Relaxed structures: P-3m1 PtSe2(0001) on P63mc BeO(11-20)

5 cells of PtSe2(0001) on 3 of BeO(11-20), with [1-100] along [1-101]; the film is strained by +4.5% and −3.1% in the plane and −0.6% along its normal. The learned potential PET-MAD placed the film on the substrate, for up to three pairs of terminations. DFT then relaxed up to 6 Å on each side of the interface, with the rest of the substrate held and the rest of the film rigid, and the same atoms of each slab alone.

The interface (72 Be, 72 O, 15 Pt and 30 Se atoms), relaxed in r2SCAN+rVV10:
189
Lattice="4.3662 4.657 0 -8.7324 4.657 0 0 0 44.8" pbc="T T F"
O -3.793 3.904 7.191
O 0.573 3.904 7.191
O -5.976 5.413 7.191
O -1.61 5.413 7.191
O 2.756 5.413 7.191
O -3.793 8.561 7.191
Be -0.107 0.61 7.372
Be -6.658 4.052 7.372
Be -2.291 4.052 7.372
Be 2.075 4.052 7.372
Be -4.474 5.266 7.372
Be -0.107 5.266 7.372
Be -2.18 1.57 8.455
O 0.538 1.551 8.487
Be -4.364 3.09 8.454
O -1.646 3.109 8.486
Be 0.002 3.09 8.454
O 2.72 3.109 8.486
Be -6.546 6.227 8.455
O -3.828 6.208 8.487
Be -2.18 6.227 8.455
O 0.538 6.208 8.487
Be -4.364 7.746 8.454
O -1.646 7.766 8.486
O -3.833 3.877 9.844
O 0.533 3.877 9.844
O -6.017 5.438 9.844
O -1.651 5.438 9.844
O 2.715 5.438 9.844
O -3.833 8.534 9.844
Be -0.004 0.772 9.86
Be -6.554 3.886 9.86
Be -2.188 3.886 9.86
Be 2.179 3.886 9.86
Be -4.371 5.429 9.86
Be -0.004 5.429 9.86
Be -2.183 1.552 11.182
O 0.533 1.552 11.182
Be -4.366 3.105 11.182
O -1.65 3.105 11.182
Be 0 3.105 11.182
O 2.716 3.105 11.182
Be -6.549 6.209 11.182
O -3.833 6.209 11.182
Be -2.183 6.209 11.182
O 0.533 6.209 11.182
Be -4.366 7.762 11.182
O -1.65 7.762 11.182
Be 0 0.776 12.526
Be -6.549 3.881 12.526
O -3.833 3.881 12.526
Be -2.183 3.881 12.526
O 0.533 3.881 12.526
Be 2.183 3.881 12.526
O -6.016 5.433 12.526
Be -4.366 5.433 12.526
O -1.65 5.433 12.526
Be 0 5.433 12.526
O 2.716 5.433 12.526
O -3.833 8.538 12.526
Be -2.183 1.552 13.87
O 0.533 1.552 13.87
Be -4.366 3.105 13.87
O -1.65 3.105 13.87
Be 0 3.105 13.87
O 2.716 3.105 13.87
Be -6.549 6.209 13.87
O -3.833 6.209 13.87
Be -2.183 6.209 13.87
O 0.533 6.209 13.87
Be -4.366 7.762 13.87
O -1.65 7.762 13.87
Be 0 0.776 15.215
Be -6.549 3.881 15.215
O -3.833 3.881 15.215
Be -2.183 3.881 15.215
O 0.533 3.881 15.215
Be 2.183 3.881 15.215
O -6.016 5.433 15.215
Be -4.366 5.433 15.215
O -1.65 5.433 15.215
Be 0 5.433 15.215
O 2.716 5.433 15.215
O -3.833 8.538 15.215
Be -2.183 1.552 16.559
O 0.533 1.552 16.559
Be -4.366 3.105 16.559
O -1.65 3.105 16.559
Be 0 3.105 16.559
O 2.716 3.105 16.559
Be -6.549 6.209 16.559
O -3.833 6.209 16.559
Be -2.183 6.209 16.559
O 0.533 6.209 16.559
Be -4.366 7.762 16.559
O -1.65 7.762 16.559
Be 0.001 0.777 17.906
Be -6.549 3.881 17.905
O -3.832 3.881 17.902
Be -2.183 3.88 17.906
O 0.534 3.881 17.903
Be 2.183 3.88 17.906
O -6.016 5.433 17.903
Be -4.367 5.434 17.905
O -1.649 5.432 17.902
Be 0 5.433 17.905
O 2.717 5.432 17.9
O -3.832 8.539 17.901
O 0.532 1.549 19.244
Be -2.184 1.554 19.229
Be -4.367 3.102 19.233
O -1.651 3.109 19.244
Be -0.002 3.102 19.235
O 2.716 3.11 19.244
Be -6.551 6.214 19.237
O -3.834 6.206 19.241
Be -2.185 6.212 19.23
O 0.532 6.205 19.243
Be -4.367 7.761 19.228
O -1.65 7.767 19.242
Be 0.006 0.769 20.642
Be -6.542 3.901 20.635
O -3.827 3.879 20.609
Be -2.18 3.893 20.641
O 0.533 3.88 20.609
Be 2.182 3.893 20.64
O -6.013 5.438 20.611
Be -4.365 5.418 20.636
O -1.649 5.434 20.609
Be 0.001 5.416 20.637
O 2.72 5.432 20.603
O -3.829 8.541 20.605
Be -2.29 1.703 21.723
Be -4.46 2.948 21.746
Be -2.289 6.377 21.73
Be -4.479 7.605 21.717
Be -0.1 2.958 21.76
Be -6.646 6.358 21.77
O 0.572 1.584 21.901
O -1.617 3.069 21.897
O 2.751 3.086 21.9
O -3.8 6.241 21.887
O 0.57 6.224 21.894
O -1.604 7.743 21.886
Se 0.095 3.982 24.617
Se 3.59 4.919 24.603
Se -6.017 5.815 24.63
Se -3.418 3.096 24.658
Se -2.495 6.767 24.696
Pt 0.663 1.849 25.909
Pt 1.541 5.578 25.907
Pt -4.579 7.438 25.917
Pt -5.444 3.716 25.973
Pt -1.949 4.648 25.956
Se -1.376 2.501 27.203
Se 2.105 3.456 27.181
Se -7.522 4.386 27.213
Se -3.996 5.33 27.233
Se -0.487 6.24 27.231
Se -0.829 0.51 29.852
Se -3.449 3.304 29.852
Se 0.044 4.236 29.852
Se -6.069 6.098 29.852
Se -2.576 7.03 29.852
Pt 0.618 2.098 31.147
Pt -5.495 3.961 31.147
Pt -2.002 4.893 31.147
Pt 1.491 5.824 31.147
Pt -4.622 7.687 31.147
Se -1.43 2.757 32.439
Se 2.063 3.689 32.439
Se -7.543 4.62 32.439
Se -4.05 5.551 32.439
Se -0.557 6.483 32.439
Se -0.89 0.743 35.11
Se -3.509 3.537 35.11
Se -0.016 4.469 35.11
Se -6.129 6.332 35.11
Se -2.636 7.263 35.11
Pt 0.553 2.34 36.389
Pt -5.56 4.203 36.389
Pt -2.067 5.135 36.389
Pt 1.426 6.066 36.389
Pt -4.686 7.929 36.389
Se -1.495 3.007 37.684
Se 1.998 3.938 37.684
Se -7.608 4.869 37.684
Se -4.115 5.801 37.684
Se -0.622 6.732 37.684

The strained slab of P-3m1 PtSe2(0001) alone (15 Pt and 30 Se atoms), relaxed in r2SCAN+rVV10:
45
Lattice="4.3662 4.657 0 -8.7324 4.657 0 0 0 26.88" pbc="T T F"
Se -3.382 3.07 6.902
Se 0.11 4.002 6.903
Se 3.604 4.933 6.903
Se -6.002 5.864 6.902
Se -2.51 6.796 6.902
Pt 0.682 1.873 8.199
Pt -5.431 3.735 8.199
Pt -1.939 4.667 8.199
Pt 1.555 5.599 8.199
Pt -4.559 7.461 8.199
Se -1.368 2.54 9.477
Se 2.125 3.471 9.478
Se -7.481 4.402 9.477
Se -3.988 5.334 9.477
Se -0.495 6.265 9.477
Se -0.829 0.529 12.145
Se -3.448 3.324 12.145
Se 0.044 4.255 12.145
Se -6.068 6.118 12.145
Se -2.575 7.049 12.145
Pt 0.619 2.118 13.44
Pt -5.494 3.981 13.44
Pt -2.001 4.912 13.44
Pt 1.492 5.843 13.44
Pt -4.621 7.706 13.44
Se -1.429 2.777 14.732
Se 2.063 3.708 14.732
Se -7.542 4.64 14.732
Se -4.049 5.571 14.732
Se -0.556 6.502 14.732
Se -0.889 0.763 17.404
Se -3.509 3.557 17.404
Se -0.016 4.488 17.404
Se -6.128 6.351 17.404
Se -2.635 7.282 17.404
Pt 0.554 2.36 18.683
Pt -5.559 4.223 18.683
Pt -2.066 5.154 18.683
Pt 1.427 6.085 18.683
Pt -4.686 7.948 18.683
Se -1.495 3.026 19.978
Se 1.998 3.957 19.978
Se -7.608 4.889 19.978
Se -4.115 5.82 19.978
Se -0.622 6.752 19.978
